Relaxed structures: Li2TeI6

In Li2TeI6, every Li atom was replaced by K, Cu or Ag. Each began in the structure of Li2TeI6, and the atoms and the lattice relaxed within its symmetry.

Li2TeI6 (R-3), relaxed in rVV10 (our DFT code):
{"group": "R-3", "cell": {"a": 7.339, "c": 20.221}, "sites": [["I", "18f", 0.0013, 0.6719, 0.419], ["Li", "6c", 0, 0, 0.3325], ["Te", "3a", 0, 0, 0]]}

Li2TeI6 (R-3), relaxed in r2SCAN+D3(BJ) (our DFT code):
{"group": "R-3", "cell": {"a": 7.289, "c": 20.527}, "sites": [["I", "18f", 0, 0.3365, 0.2503], ["Li", "6c", 0, 0, 0.3327], ["Te", "3a", 0, 0, 0]]}

Li2TeI6 (R-3), relaxed in LDA (VASP):
{"group": "R-3", "cell": {"a": 7.113, "c": 19.663}, "sites": [["I", "18f", 0.0017, 0.6731, 0.4192], ["Li", "6c", 0, 0, 0.3322], ["Te", "3a", 0, 0, 0]]}

Li2TeI6 (R-3), relaxed in optB88-vdW (CP2K):
{"group": "R-3", "cell": {"a": 7.4, "c": 20.63}, "sites": [["I", "18f", 0.0027, 0.6724, 0.4177], ["Li", "6c", 0, 0, 0.3331], ["Te", "3a", 0, 0, 0]]}

K2TeI6 (R-3), relaxed in rVV10 (our DFT code):
{"group": "R-3", "cell": {"a": 8.273, "c": 19.198}, "sites": [["I", "18f", 0.002, 0.5855, 0.7561], ["K", "6c", 0, 0, 0.2779], ["Te", "3a", 0, 0, 0]]}

K2TeI6 (R-3), relaxed in r2SCAN+D3(BJ) (our DFT code):
{"group": "R-3", "cell": {"a": 8.253, "c": 19.331}, "sites": [["I", "18f", 0.0055, 0.5807, 0.7537], ["K", "6c", 0, 0, 0.2731], ["Te", "3a", 0, 0, 0]]}

K2TeI6 (R-3), relaxed in LDA (VASP):
{"group": "R-3", "cell": {"a": 8.04, "c": 18.672}, "sites": [["I", "18f", 0.0015, 0.5832, 0.7564], ["K", "6c", 0, 0, 0.279], ["Te", "3a", 0, 0, 0]]}

K2TeI6 (R-3), relaxed in optB88-vdW (CP2K):
{"group": "R-3", "cell": {"a": 8.354, "c": 19.425}, "sites": [["I", "18f", 0.0065, 0.5995, 0.7565], ["K", "6c", 0, 0, 0.2903], ["Te", "3a", 0, 0, 0]]}

Cu2TeI6 (R-3), relaxed in rVV10 (our DFT code):
{"group": "R-3", "cell": {"a": 7.378, "c": 20.528}, "sites": [["Cu", "6c", 0, 0, 0.4111], ["I", "18f", 0.0034, 0.682, 0.7527], ["Te", "3a", 0, 0, 0]]}

Cu2TeI6 (R-3), relaxed in r2SCAN+D3(BJ) (our DFT code):
{"group": "R-3", "cell": {"a": 7.315, "c": 20.638}, "sites": [["Cu", "6c", 0, 0, 0.4075], ["I", "18f", 0.004, 0.3421, 0.4177], ["Te", "3a", 0, 0, 0]]}

Cu2TeI6 (R-3), relaxed in LDA (VASP):
{"group": "R-3", "cell": {"a": 7.163, "c": 19.796}, "sites": [["Cu", "6c", 0, 0, 0.4126], ["I", "18f", 0.0025, 0.3209, 0.7531], ["Te", "3a", 0, 0, 0]]}

Cu2TeI6 (R-3), relaxed in optB88-vdW (CP2K):
{"group": "R-3", "cell": {"a": 7.478, "c": 20.886}, "sites": [["Cu", "6c", 0, 0, 0.4079], ["I", "18f", 0.003, 0.3235, 0.7523], ["Te", "3a", 0, 0, 0]]}

Ag2TeI6 (R-3), relaxed in rVV10 (our DFT code):
{"group": "R-3", "cell": {"a": 7.513, "c": 19.867}, "sites": [["Ag", "6c", 0, 0, 0.3236], ["I", "18f", 0.0014, 0.3458, 0.2447], ["Te", "3a", 0, 0, 0]]}

Ag2TeI6 (R-3), relaxed in LDA (VASP):
{"group": "R-3", "cell": {"a": 7.232, "c": 19.321}, "sites": [["Ag", "6c", 0, 0, 0.3244], ["I", "18f", 0.0057, 0.6782, 0.5787], ["Te", "3a", 0, 0, 0]]}

Ag2TeI6 (R-3), relaxed in optB88-vdW (CP2K):
{"group": "R-3", "cell": {"a": 7.596, "c": 20.227}, "sites": [["Ag", "6c", 0, 0, 0.3247], ["I", "18f", 0.0009, 0.3444, 0.246], ["Te", "3a", 0, 0, 0]]}
